Relaxed structures from a DFT study of BH3 adsorbed on Cu(111)

They can include metastable forms and reference structures, such as a clean host or a free molecule. Learned potentials proposed many of the starting structures, and made any amorphous part.

A slab (BCu64H3), relaxed in rev-vdW-DF2 with the first 32 atoms held:
68
Lattice="10.2041 0 0 -5.102 8.837 0 0 0 22.5" pbc="T T F"
Cu 1.276 0.736 6
Cu 3.826 0.736 6
Cu 6.378 0.736 6
Cu 8.929 0.736 6
Cu 0 2.946 6
Cu 2.551 2.946 6
Cu 5.102 2.946 6
Cu 7.653 2.946 6
Cu -1.276 5.155 6
Cu 1.275 5.155 6
Cu 3.826 5.155 6
Cu 6.378 5.155 6
Cu -2.551 7.364 6
Cu 0 7.364 6
Cu 2.551 7.364 6
Cu 5.102 7.364 6
Cu 0 0 8.083
Cu 2.551 0 8.083
Cu 5.102 0 8.083
Cu 7.653 0 8.083
Cu -1.276 2.209 8.083
Cu 1.275 2.209 8.083
Cu 3.826 2.209 8.083
Cu 6.378 2.209 8.083
Cu -2.551 4.418 8.083
Cu 0 4.418 8.083
Cu 2.551 4.418 8.083
Cu 5.102 4.418 8.083
Cu -3.827 6.628 8.083
Cu -1.276 6.628 8.083
Cu 1.276 6.628 8.083
Cu 3.826 6.628 8.083
Cu -0.032 1.494 10.14
Cu 7.62 1.495 10.137
Cu -1.309 3.706 10.13
Cu -2.581 5.908 10.13
Cu -0.037 5.909 10.13
Cu 2.517 5.909 10.14
Cu 5.071 5.907 10.142
Cu -3.856 8.119 10.142
Cu 1.24 8.118 10.137
Cu 3.794 8.119 10.144
Cu 2.524 1.497 10.174
Cu 5.062 1.496 10.169
Cu 1.256 3.693 10.159
Cu 3.792 3.693 10.174
Cu 6.332 3.698 10.159
Cu -1.312 8.132 10.159
Cu 1.195 0.742 12.179
Cu 6.369 0.741 12.174
Cu 8.885 0.76 12.206
Cu -0.064 2.972 12.188
Cu 7.627 2.973 12.186
Cu -1.32 5.18 12.196
Cu 1.22 5.197 12.188
Cu 3.782 5.221 12.179
Cu 6.343 5.197 12.187
Cu -2.604 7.373 12.188
Cu -0.037 7.373 12.186
Cu 2.508 7.39 12.206
Cu 5.058 7.389 12.208
Cu 3.783 0.719 12.267
Cu 2.466 2.994 12.274
Cu 5.096 2.992 12.267
B 3.782 2.236 13.773
H 3.787 1.039 14.121
H 2.752 2.83 14.138
H 4.821 2.83 14.119

A slab (BCu64H3), relaxed in rev-vdW-DF2 with the first 32 atoms held:
68
Lattice="10.2041 0 0 -5.102 8.837 0 0 0 22.5" pbc="T T F"
Cu 1.276 0.736 6
Cu 3.826 0.736 6
Cu 6.378 0.736 6
Cu 8.929 0.736 6
Cu 0 2.946 6
Cu 2.551 2.946 6
Cu 5.102 2.946 6
Cu 7.653 2.946 6
Cu -1.276 5.155 6
Cu 1.275 5.155 6
Cu 3.826 5.155 6
Cu 6.378 5.155 6
Cu -2.551 7.364 6
Cu 0 7.364 6
Cu 2.551 7.364 6
Cu 5.102 7.364 6
Cu 0 0 8.083
Cu 2.551 0 8.083
Cu 5.102 0 8.083
Cu 7.653 0 8.083
Cu -1.276 2.209 8.083
Cu 1.275 2.209 8.083
Cu 3.826 2.209 8.083
Cu 6.378 2.209 8.083
Cu -2.551 4.418 8.083
Cu 0 4.418 8.083
Cu 2.551 4.418 8.083
Cu 5.102 4.418 8.083
Cu -3.827 6.628 8.083
Cu -1.276 6.628 8.083
Cu 1.276 6.628 8.083
Cu 3.826 6.628 8.083
Cu -0.032 1.491 10.134
Cu 2.515 1.495 10.135
Cu 5.063 1.49 10.134
Cu 7.618 1.492 10.146
Cu -1.309 3.703 10.146
Cu 6.344 3.702 10.145
Cu -2.586 5.916 10.134
Cu -3.863 8.12 10.135
Cu -1.311 8.121 10.135
Cu 1.236 3.709 10.155
Cu 3.793 3.713 10.154
Cu -0.025 5.905 10.156
Cu 2.514 5.913 10.206
Cu 5.058 5.905 10.154
Cu 1.251 8.115 10.156
Cu 3.783 8.121 10.155
Cu 1.228 0.764 12.2
Cu 3.779 0.764 12.2
Cu 6.327 0.78 12.189
Cu 8.887 0.781 12.19
Cu 2.505 2.935 12.179
Cu -0.059 2.96 12.19
Cu 5.068 2.959 12.191
Cu 7.606 2.973 12.21
Cu -1.339 5.177 12.189
Cu 6.349 5.178 12.191
Cu -2.599 7.392 12.2
Cu -0.081 7.411 12.178
Cu 5.088 7.409 12.179
Cu 1.195 5.163 12.275
Cu 3.811 5.164 12.272
Cu 2.504 7.429 12.275
B 2.507 5.917 13.788
H 1.465 5.323 14.128
H 2.5 7.116 14.128
H 3.534 5.324 14.153
